Relaxed structures: amorphous Al73Ta18Zr9 oxide

A learned potential made each cell by melting and quenching, and DFT then relaxed it at 0 K.

A cell of the glass, with its volume free (Al27O64Ta7Zr3), relaxed in r2SCAN+rVV10:
101
Lattice="10.6006 0 0 0 10.6006 0 0 0 10.6006" pbc="T T T"
O 1.677 10.393 0.013
Zr 3.801 0.589 0.225
O 5.744 5.592 0.24
O 1.407 7.693 0.199
Al 6.849 1.422 0.487
Ta 0.047 0.716 0.651
O 1.278 4.904 0.761
O 7.089 3.187 0.885
Al 8.825 3.201 0.926
O 6.967 7.937 0.948
O 8.833 1.417 1.048
O 3.572 6.435 1.069
O 0.954 2.148 1.308
O 6.087 0.302 1.553
O 4.561 3.809 1.584
Al 2.303 7.469 1.686
Al 1.035 3.781 2.021
Al 4.72 5.508 2.032
O 10.382 9.978 1.992
O 3.029 8.963 2.147
O 9.791 3.901 2.232
O 3.588 1.09 2.32
O 8.898 6.334 2.45
Ta 7.508 7.496 2.616
O 6.137 6.228 2.739
Al 3.881 2.75 2.796
O 1.362 6.806 3.04
O 7.875 9.397 3.127
O 2.367 3.611 3.245
Al 6.469 10.539 3.167
Al 8.962 4.854 3.478
Al 9.597 9.741 3.498
Zr 3.165 10.112 3.638
O 1.444 0.606 3.94
O 7.376 4.213 3.975
O 4.312 5.46 3.953
O 5.184 9.731 4.121
O 6.984 1.246 4.209
O 4.674 2.901 4.379
Al 6.103 5.579 4.492
O 9.811 8.254 4.485
O 10.466 3.095 4.563
O 7.174 7.037 4.722
O 9.491 0.374 4.799
Al 3.191 4.329 4.816
Ta 0.822 7.004 4.776
O 2.018 8.637 4.785
Al 6.477 2.88 4.875
O 9.79 5.605 4.903
Ta 0.504 1.457 5.251
O 1.556 5.168 5.255
Al 8.312 8.026 5.624
Al 7.914 0.605 5.686
O 7.251 9.503 5.732
Al 5.411 9.435 5.926
O 2.111 2.444 6.023
O 6.07 4.529 6.002
O 3.559 10.359 5.982
Ta 10.423 4.206 6.254
O 7.329 2.174 6.4
Al 2.723 8.615 6.461
O 3.615 4.727 6.639
O 1.665 7.164 6.634
O 4.433 8.093 6.584
O 1.01 0.254 6.867
O 10.071 2.336 6.867
O 9.165 7.584 6.993
O 4.615 2.125 7.1
Ta 2.945 1.164 7.191
O 8.624 0.202 7.411
O 8.889 4.474 7.352
Al 2.274 5.635 7.355
Ta 5.209 3.827 7.559
O 0.95 4.529 7.684
O 5.663 10.004 7.667
Al 10.291 10.575 8.041
Zr 8.423 2.384 8.243
O 2.704 9.087 8.231
Al 4.526 8.805 8.464
Al 7.224 10.171 8.478
O 6.709 3.577 8.728
Al 9.154 7.72 8.712
O 10.511 9.039 8.871
O 2.876 1.338 8.99
Al 9.089 5.127 8.989
O 2.585 6.164 9.03
O 5.107 7.278 9.113
O 4.37 4.355 9.215
O 7.902 6.304 9.228
O 10.314 6.355 9.244
O 7.697 8.694 9.197
O 7.374 1.023 9.434
O 10.166 1.099 9.37
Al 1.537 8.959 9.595
O 9.226 3.629 9.858
Al 4.145 6.023 9.947
Al 6.641 7.155 10.012
O 4.512 9.632 10.05
Al 1.175 6.045 10.121
O 5.16 1.988 10.415
Al 5.613 3.757 10.595

A cell of the glass, with its volume free (Al26O62Ta6Zr4), relaxed in r2SCAN+rVV10:
98
Lattice="10.3898 0 0 0 10.3898 0 0 0 10.3898" pbc="T T T"
O 6.255 8.162 0.002
O 8.431 3.056 0.132
Al 1.555 5.139 0.301
O 1.757 6.877 0.435
O 10.113 0.979 0.514
O 4.775 3.698 0.54
Al 9.594 9.552 0.53
Al 4.978 1.978 0.87
Al 5.838 5.173 0.913
O 9.741 7.806 1.031
Ta 1.589 0.946 1.253
O 5.622 10.059 1.279
O 6.641 1.836 1.5
Al 5.384 8.22 1.637
O 1.268 9.561 1.577
O 1.794 4.138 1.705
Al 2.041 7.952 1.735
O 3.469 1.489 1.774
Al 7.875 3.046 2.09
O 5.648 6.524 2.06
O 3.659 8.405 2.073
O 8.599 9.668 2.146
O 9.551 3.654 2.438
O 6.831 4.449 2.384
O 1.018 1.656 2.929
Ta 9.513 8.16 2.942
Zr 6.731 0.311 3.072
O 1.014 7.51 3.132
Ta 0.791 3.575 3.223
Al 6.749 5.965 3.334
O 8.251 6.898 3.272
O 5.766 8.739 3.421
Al 3.526 1.36 3.544
O 7.881 1.966 3.625
O 5.19 1.183 3.944
Al 4.008 8.673 3.929
O 2.87 10.137 3.979
O 0.728 5.259 4.249
O 2.822 2.783 4.323
O 3.478 6.98 4.263
O 10.121 9.599 4.269
Al 1.744 6.702 4.693
O 7.553 9.617 4.877
Al 1.362 9.948 4.851
O 10.192 3.157 5.034
O 6.159 6.484 4.965
O 8.019 4.37 5.156
Al 7.922 2.531 5.277
Al 6.385 8.312 5.351
O 4.831 4.517 5.523
Al 9.706 5.036 5.458
O 1.646 8.312 5.547
Al 4.209 6.187 5.704
O 9.515 6.75 5.732
O 4.678 8.916 5.67
Al 9.066 10.044 5.661
O 1.138 0.917 5.941
O 8.902 1.314 6.132
Zr 3.732 2.93 6.12
Al 6.524 4.651 6.128
O 2.466 5.72 6.139
O 6.497 2.766 6.382
Ta 0.221 2.416 6.768
O 4.398 1.107 6.921
O 7.144 8.039 6.971
O 9.832 9.05 6.955
O 1.992 3.183 7.097
O 10.376 4.61 7.106
Al 8.812 7.556 7.102
Al 4.109 9.744 7.127
Al 1.124 8.323 7.201
O 4.696 6.655 7.316
Al 1.611 5.213 7.612
O 7.16 5.332 7.612
O 2.399 9.519 7.724
Al 5.678 1.997 7.901
O 8.994 2.972 8.049
O 4.685 3.471 8.065
O 1.118 6.885 8.161
O 0.1 1.14 8.359
O 5.235 9.26 8.401
O 7.125 1.158 8.522
Zr 6.105 6.904 8.623
O 8.95 6.979 8.76
Al 1.359 0 8.851
Zr 8.642 4.848 9.072
O 2.384 4.654 9.202
Ta 8.831 1.603 9.407
Al 4.111 4.401 9.404
O 0.394 9.067 9.537
O 5.046 1.247 9.65
Al 0.157 7.193 9.754
Ta 6.231 10.057 9.8
O 2.254 1.045 9.896
O 4.784 5.926 9.911
O 8.217 10.071 9.923
O 10.323 5.32 10.09
O 7.196 5.459 10.208

A cell of the glass, with its volume free (Al27O64Ta7Zr3), relaxed in r2SCAN+rVV10:
101
Lattice="10.5943 0 0 0 10.5943 0 0 0 10.5943" pbc="T T T"
Al 8.734 2.354 0.323
O 10.078 3.498 0.309
O 2.296 9.771 0.333
O 5.509 8.878 0.419
Al 7.159 9.546 0.575
O 9.52 0.8 0.728
Al 2.036 5.743 0.775
O 4.929 3.193 0.923
Al 9.828 7.776 0.921
Al 1.031 2.785 1.022
O 5.184 6.122 1.068
O 0.899 7.13 1.141
Al 5.772 1.65 1.382
O 7.473 2.445 1.455
O 1.994 4.131 1.49
O 8.099 8.36 1.479
O 4.184 0.593 1.703
O 6.598 0.046 1.814
Al 5.067 9.652 2.079
O 10.443 9.293 2.249
O 3.745 8.479 2.333
Al 9.998 0.385 2.403
O 0.642 1.696 2.409
O 2.695 6.278 2.44
Zr 1.706 8.398 2.571
O 9.339 6.593 2.659
Ta 4.667 6.69 2.74
Al 7.623 2.27 3.201
Al 2.322 4.534 3.234
O 6.532 6.282 3.313
O 5.879 2.116 3.364
O 0.468 4.504 3.37
O 4.269 4.819 3.449
Ta 7.824 7.637 3.381
O 5.804 8.634 3.477
O 2.971 2.723 3.563
O 8.734 0.946 3.66
O 8.264 3.769 3.774
Al 1.675 1.626 3.893
Al 4.625 3.146 3.951
Ta 9.476 5.127 3.967
O 1.946 10.499 3.992
O 1.594 7.955 4.456
O 8.168 9.086 4.461
O 4.23 6.935 4.749
O 2.201 4.859 5.038
O 8.508 6.582 5.015
Al 5.047 8.428 5.127
O 0.781 2.401 5.221
Al 8.621 10.542 5.226
Al 2.142 9.352 5.318
Al 3.832 5.314 5.414
O 4.821 3.766 5.618
O 10.237 0.096 5.746
O 3.951 9.643 5.765
O 9.955 4.884 5.909
Al 0.955 3.988 6.038
O 6.148 7.801 6.326
O 2.547 1.453 6.666
Al 8.564 5.861 6.691
O 7.752 10.307 6.796
Ta 0.719 1.072 6.901
O 6.88 5.12 6.868
O 7.401 2.535 7.046
Al 5.8 3.32 7.015
O 1.632 9.689 6.956
Al 3.829 0.349 7.065
O 4.017 5.957 7.111
O 5.215 1.421 7.176
Al 5.717 6.346 7.294
Al 7.248 8.718 7.392
O 10.392 2.668 7.482
O 1.814 4.451 7.503
O 8.227 7.261 7.843
Al 8.785 3.101 7.941
O 1.17 7.232 7.988
O 5.87 9.393 8.342
Zr 6.69 0.846 8.437
O 9.003 4.837 8.433
Ta 2.419 5.917 8.423
O 5.158 3.828 8.596
O 0.263 0.316 8.686
O 3.37 10.493 8.732
Zr 1.593 9.017 8.923
O 5.972 6.774 9.027
O 3.345 7.835 9.087
O 8.299 2.031 9.28
Al 7.745 6.162 9.332
Al 5.003 8.272 9.445
O 7.944 10.007 9.667
Al 10.016 5.037 9.946
O 1.078 5.408 9.865
Al 9.666 10.393 9.853
O 5.462 1.067 10.116
O 3.415 5.444 10.097
O 10.384 8.832 10.099
O 7.107 4.76 10.247
Ta 5.238 4.574 10.349
Ta 3.372 0.647 10.516
O 2.091 1.967 10.481
O 9.105 6.454 10.455

A cell of the glass, with its volume free (Al27O64Ta7Zr3), relaxed in r2SCAN+rVV10:
101
Lattice="10.5472 0 0 0 10.5472 0 0 0 10.5472" pbc="T T T"
O 7.214 3.492 0.147
Ta 1.067 3.339 0.221
Al 10.163 6.452 0.419
O 3.762 0.153 0.501
O 3.686 7.287 0.637
O 4.438 4.601 0.936
O 7.865 8.829 1.007
Al 2.135 10.515 1.083
O 9.86 2.927 1.333
O 9.358 0.392 1.372
Al 5.202 1.205 1.362
Al 8.393 3.824 1.351
O 8.901 5.533 1.418
Al 4.377 8.97 1.35
Al 1.974 7.49 1.451
O 6.47 6.474 1.656
O 5.714 10.098 1.815
O 1.52 1.379 1.875
O 1.694 3.792 1.996
O 2.514 9.09 1.972
Ta 4.591 6.073 2.071
O 0.204 7.18 2.132
O 6.917 1.53 2.267
Al 10.332 1.537 2.301
Ta 7.654 10.112 2.284
O 4.213 2.171 2.413
O 2.594 6.224 2.596
Al 7.712 5.831 2.724
O 4.7 7.97 2.818
O 7.54 4.045 2.954
Al 2.598 2.316 3.099
Al 1.615 4.978 3.328
O 9.293 9.323 3.431
Al 6.773 2.592 3.7
O 5.061 5.377 3.752
O 6.864 9.189 3.779
O 0.037 2.055 3.902
O 8.336 6.893 3.939
Ta 10.145 7.681 3.879
O 2.639 3.824 4.228
O 0.325 5.631 4.344
Al 5.173 8.515 4.396
O 2.735 1.215 4.54
O 7.91 1.681 4.74
Al 4.274 4.146 4.664
O 1.264 8.137 4.736
O 5.546 2.969 4.945
Al 9.507 2.387 5.15
Al 7.819 8.538 5.097
O 4.861 10.111 5.075
O 3.914 7.403 5.336
O 9.232 4.023 5.667
O 6.309 7.721 5.693
O 9.397 8.161 5.792
Ta 3.642 0.594 6.012
Al 0.174 5.1 6.104
O 4.262 4.806 6.334
Ta 2.263 7.813 6.255
Al 7.777 0.973 6.397
Al 5.278 6.37 6.405
O 7.415 9.847 6.356
O 1.823 5.854 6.5
O 2.509 9.758 6.538
O 9.483 1.501 6.725
O 6.601 5.058 6.679
Al 5.508 3.383 6.838
O 3.773 2.393 6.907
Al 8.273 4.738 7.014
O 6.679 2.047 7.241
O 0.729 3.649 7.227
O 9.543 5.949 7.176
Al 6.035 8.94 7.258
Zr 2.675 4.178 7.686
O 4.783 7.58 7.654
O 0.992 7.971 7.737
O 4.986 10.337 7.746
Zr 9.345 7.928 7.854
Al 9.991 2.635 8.016
O 8.52 3.579 8.328
O 7.32 8.204 8.297
O 5.368 3.607 8.656
O 3.381 5.657 8.907
O 9.95 9.495 8.929
O 3.056 8.929 9.197
Ta 6.963 2.328 9.26
Al 4.14 7.393 9.345
Al 1.243 8.864 9.309
O 8.287 1.028 9.389
Al 4.483 10.202 9.44
O 0.096 2.024 9.545
O 2.522 3.262 9.567
O 5.68 6.221 9.683
O 9.002 6.937 9.719
Al 4.718 4.771 9.779
Al 9.854 0.356 10.058
O 5.639 1.226 10.113
Zr 7.101 7.478 10.236
O 5.361 8.776 10.171
O 0.39 4.942 10.321
O 1.025 10.314 10.372
O 1.037 7.505 10.474

A cell of the glass, with its volume free (Al28O65Ta6Zr4), relaxed in r2SCAN+rVV10:
103
Lattice="10.4735 0 0 0 10.4735 0 0 0 10.4735" pbc="T T T"
O 2.051 6.581 0.036
O 4.755 2.509 0.319
O 9.526 5.705 0.266
O 4.634 7.972 0.436
O 8.615 0.867 0.528
Zr 2.909 1.405 0.472
O 8.91 8.263 0.502
Al 6.512 8.11 0.622
Ta 6.286 1.102 0.822
O 0.986 1.77 0.847
O 4.566 0.133 0.911
O 9.374 3.368 0.907
Zr 5.183 4.305 1.047
Al 9.831 1.693 1.458
Al 3.824 9.064 1.604
O 2.233 9.835 1.598
O 0.469 7.422 1.728
O 3.343 4.787 1.846
Al 2.029 6.125 1.763
O 6.551 2.707 1.945
Al 9.615 4.933 1.987
O 6.72 0.013 2.229
Al 9.166 7.944 2.198
O 0.902 4.81 2.288
O 7.126 7.985 2.411
O 3.159 2.096 2.537
O 6.348 5.243 2.569
O 2.807 7.495 2.558
Al 1.299 8.752 2.673
Al 2.207 3.638 2.831
O 8.92 6.36 2.927
O 10.014 9.22 3.099
O 9.503 1.28 3.189
O 4.626 8.956 3.167
O 8.669 4.004 3.297
Al 6.729 3.6 3.535
Al 6.304 9.41 3.565
Al 4.165 1.648 3.961
O 0.863 2.773 4.006
Ta 7.226 6.425 4.021
O 5.067 3.184 4.147
Al 3.522 8.01 4.224
O 1.825 8.723 4.418
Al 9.423 10.266 4.417
Ta 9.49 2.773 4.53
O 2.794 4.071 4.457
O 5.371 0.486 4.568
O 7.704 10.064 4.574
O 7.499 2.512 4.766
O 6.331 7.914 4.825
Al 4.401 4.682 4.983
O 6.317 5.088 4.986
O 3.854 6.427 4.965
O 2.954 1.262 5.219
Al 6.882 0.971 5.253
Al 2.036 2.771 5.348
O 8.58 6.419 5.564
O 9.565 1.223 5.796
O 9.848 9.076 5.802
Al 1.029 8.456 5.949
O 3.984 8.714 5.886
O 9.921 4.023 5.951
O 0.859 6.676 6.229
Al 5.659 8.36 6.532
O 3.832 4.717 6.741
Ta 9.794 5.724 6.807
Al 3.664 6.479 6.776
Zr 3.535 0.096 6.988
O 7.156 1.029 6.983
O 2.026 2.955 7.035
O 1.575 9.662 7.14
Al 8.926 8.703 7.243
O 5.438 6.738 7.293
O 7.232 8.663 7.267
O 4.584 1.861 7.376
Al 9.054 1.34 7.56
O 5.146 9.675 7.769
Al 3.744 3.366 7.9
Al 6.297 2.271 7.996
O 8.159 5.34 8.066
O 9.756 7.402 8.129
O 5.668 3.874 8.165
O 3.008 7.228 8.185
O 0.205 1.507 8.394
O 8.295 2.714 8.426
Al 6.742 10.08 8.417
O 8.78 10.177 8.356
Al 1.145 3.038 8.518
O 0.03 4.449 8.546
Ta 6.315 5.674 8.641
Al 1.099 10.437 8.673
O 2.744 0.412 9.042
O 6.403 1.18 9.331
O 2.673 3.146 9.401
Ta 8.811 4.12 9.685
O 4.66 5.499 9.847
Al 3.618 6.943 9.779
O 0.244 9.424 9.811
O 6.842 6.945 9.857
Zr 0.159 7.34 10.075
O 7.037 4.407 10.243
O 6.967 9.549 10.163
Al 8.881 9.837 10.176

A cell of the glass, with its volume free (Al27O64Ta7Zr3), relaxed in r2SCAN+rVV10:
101
Lattice="10.5396 0 0 0 10.5396 0 0 0 10.5396" pbc="T T T"
O 3.364 8.106 0.03
Al 5.683 4.411 0.051
O 6.714 1.097 0.189
O 10.254 4.51 0.175
O 2.893 5.067 0.343
O 1.411 9.829 0.378
Ta 1.586 3.776 0.638
O 3.749 0.013 0.651
Al 0.2 6.279 0.865
O 8.963 9.915 0.852
O 0.026 1.702 1.005
Al 5.853 7.371 0.987
O 9.199 7.121 1.102
O 2.66 2.596 1.585
O 5.254 4.159 1.713
Al 6.837 0.727 1.839
Al 3.771 1.282 1.847
Zr 2.921 9.051 1.899
O 1.272 7.636 2.032
O 0.991 5.119 2.06
O 4.738 8.165 2.109
O 6.797 6.97 2.419
O 5.355 1.227 2.703
Al 10.019 1.58 2.681
Al 8.511 6.925 2.734
O 6.989 9.67 2.729
O 8.292 1.244 2.788
Al 1.801 6.273 3.1
O 3.113 0.287 3.177
O 8.906 5.326 3.2
O 3.437 5.72 3.25
Al 5.997 8.359 3.421
O 10.435 10.483 3.38
Ta 4.79 4.407 3.483
Al 8.539 10.094 3.523
O 9.175 8.341 3.602
O 10.184 2.93 3.794
O 6.647 3.794 3.825
O 2.424 8.503 4.02
Al 4.637 0.407 4.2
O 3.909 2.92 4.209
Ta 0.515 8.73 4.168
Ta 8.363 4.029 4.43
O 0.586 6.721 4.371
O 4.839 9.188 4.463
O 6.883 7.684 4.858
O 4.963 5.247 5.333
O 8.098 10.295 5.287
Al 0.328 3.215 5.386
O 1.771 4.228 5.415
Al 3.548 8.348 5.501
O 5.556 0.903 5.68
O 8.337 2.493 5.702
O 7.639 5.238 5.742
Al 3.222 3.316 5.757
O 9.968 4.732 5.789
Al 0.992 5.869 5.882
Al 6.237 6.375 5.868
O 0.549 9.383 5.861
O 2.548 6.755 5.997
Al 7.259 1.158 6.104
Al 7.62 8.78 6.081
O 3.337 9.943 6.339
O 0.218 1.85 6.457
O 4.823 7.422 6.483
O 8.846 7.679 6.637
O 2.814 1.9 6.667
Al 3.835 5.899 6.839
Zr 1.547 0.236 7.135
O 3.75 4.111 7.25
Al 4.957 10.384 7.217
Ta 8.841 5.9 7.269
O 6.471 9.336 7.272
O 0.287 6.45 7.419
Al 9.324 2.133 7.573
O 6.791 6.411 7.587
O 7.638 1.507 7.869
O 9.217 3.825 8.091
O 5.094 1.37 8.201
O 1.672 9.085 8.375
Ta 3.469 2.512 8.508
O 3.765 6.467 8.505
Zr 5.529 7.711 8.623
Al 0.487 7.799 8.609
O 4.428 9.387 8.636
O 10.24 0.955 8.696
O 2.585 0.797 8.874
O 8.749 6.11 9.159
Al 6.49 1.971 9.274
O 9.746 8.799 9.314
O 1.886 3.209 9.369
O 4.775 3.186 9.727
Al 8.83 4.415 9.7
Al 2.991 9.715 9.672
O 1.088 6.787 9.94
O 7.226 3.702 9.976
Al 2.858 6.548 9.98
O 6.806 8.279 10.31
Ta 10.377 0.109 10.399
O 5.503 6.136 10.359
Al 8.551 8.37 10.519
